Relaxed crystal structures

Zr2PON (P4/nmm), relaxed in r2SCAN+rVV10:
{"group": "P4/nmm", "origin": 2, "cell": {"a": 3.586, "c": 11.469}, "sites": [["Zr", "2c", 0.25, 0.25, 0.1059], ["Zr", "2c", 0.25, 0.25, 0.4085], ["P", "2c", 0.25, 0.25, 0.7655], ["O", "2a", 0.75, 0.25, 0], ["N", "2b", 0.75, 0.25, 0.5]]}

Zr2PON (P3m1), relaxed in r2SCAN+rVV10:
{"group": "P3m1", "cell": {"a": 3.617, "c": 6.326}, "sites": [["P", "1a", 0, 0, 0], ["Zr", "1b", "1/3", "2/3", 0.2883], ["O", "1b", "1/3", "2/3", 0.6406], ["Zr", "1c", "2/3", "1/3", 0.727], ["N", "1c", "2/3", "1/3", 0.3864]]}

Zr2PON (P63mc), relaxed in r2SCAN+rVV10:
{"group": "P6_3mc", "cell": {"a": 3.617, "c": 12.697}, "sites": [["P", "2a", 0, 0, 0], ["Zr", "2b", "1/3", "2/3", 0.1447], ["O", "2b", "1/3", "2/3", 0.322], ["Zr", "2b", "2/3", "1/3", 0.3631], ["N", "2b", "2/3", "1/3", 0.1917]]}

Zr2PON (Pnnm), relaxed in r2SCAN+rVV10:
{"group": "Pnnm", "cell": {"a": 6.247, "b": 12.753, "c": 3.612}, "sites": [["P", "4g", 0.0001, 0.2486, 0], ["Zr", "4g", 0.3279, 0.1115, 0], ["Zr", "4g", 0.3425, 0.3923, 0], ["O", "4g", 0.6631, 0.066, 0], ["N", "4g", 0.6711, 0.4358, 0]]}

Zr2PON (P-3m1), relaxed in r2SCAN+rVV10:
{"group": "P-3m1", "cell": {"a": 3.614, "c": 12.824}, "sites": [["Zr", "2d", "1/3", "2/3", 0.1142], ["O", "2d", "1/3", "2/3", 0.9406], ["P", "2c", 0, 0, 0.2422], ["Zr", "2d", "1/3", "2/3", 0.3973], ["N", "2d", "1/3", "2/3", 0.5693]]}

Zr2PON (Pbca), relaxed in r2SCAN+rVV10:
{"group": "Pbca", "cell": {"a": 7.22, "b": 6.255, "c": 12.743}, "sites": [["Zr", "8c", 0.8702, 0.0875, 0.1115], ["Zr", "8c", 0.3813, 0.0782, 0.1076], ["P", "8c", 0.8747, 0.7499, 0.2514], ["O", "8c", 0.1206, 0.9171, 0.0659], ["N", "8c", 0.6288, 0.9158, 0.0642]]}

Zr2PON (Pnma), relaxed in r2SCAN+rVV10:
{"group": "Pbnm", "cell": {"a": 7.215, "b": 6.255, "c": 12.746}, "sites": [["Zr", "8d", 0.8705, 0.0874, 0.1118], ["Zr", "8d", 0.3808, 0.0779, 0.1074], ["P", "4c", 0.8778, 0.7503, 0.25], ["P", "4c", 0.3717, 0.75, 0.25], ["O", "8d", 0.1203, 0.9175, 0.0657], ["N", "8d", 0.6289, 0.9155, 0.0643]]}

Zr2PON (Pmma), relaxed in r2SCAN+rVV10:
{"group": "Pmma", "cell": {"a": 12.759, "b": 3.611, "c": 6.24}, "sites": [["Zr", "4i", 0.1128, 0, 0.3292], ["Zr", "4j", 0.1065, 0.5, 0.84], ["P", "2e", 0.25, 0, 0.9951], ["P", "2f", 0.25, 0.5, 0.5055], ["O", "4i", 0.0647, 0, 0.6635], ["N", "4j", 0.0653, 0.5, 0.1704]]}

Zr2PON (Pmmn), relaxed in r2SCAN+rVV10:
{"group": "Pmmn", "origin": 2, "cell": {"a": 3.603, "b": 12.751, "c": 6.272}, "sites": [["Zr", "4e", 0.25, 0.1076, 0.5777], ["Zr", "4e", 0.25, 0.8884, 0.9101], ["P", "2a", 0.25, 0.25, 0.2501], ["P", "2b", 0.25, 0.75, 0.2493], ["O", "4e", 0.25, 0.0643, 0.9262], ["N", "4e", 0.25, 0.9347, 0.5922]]}
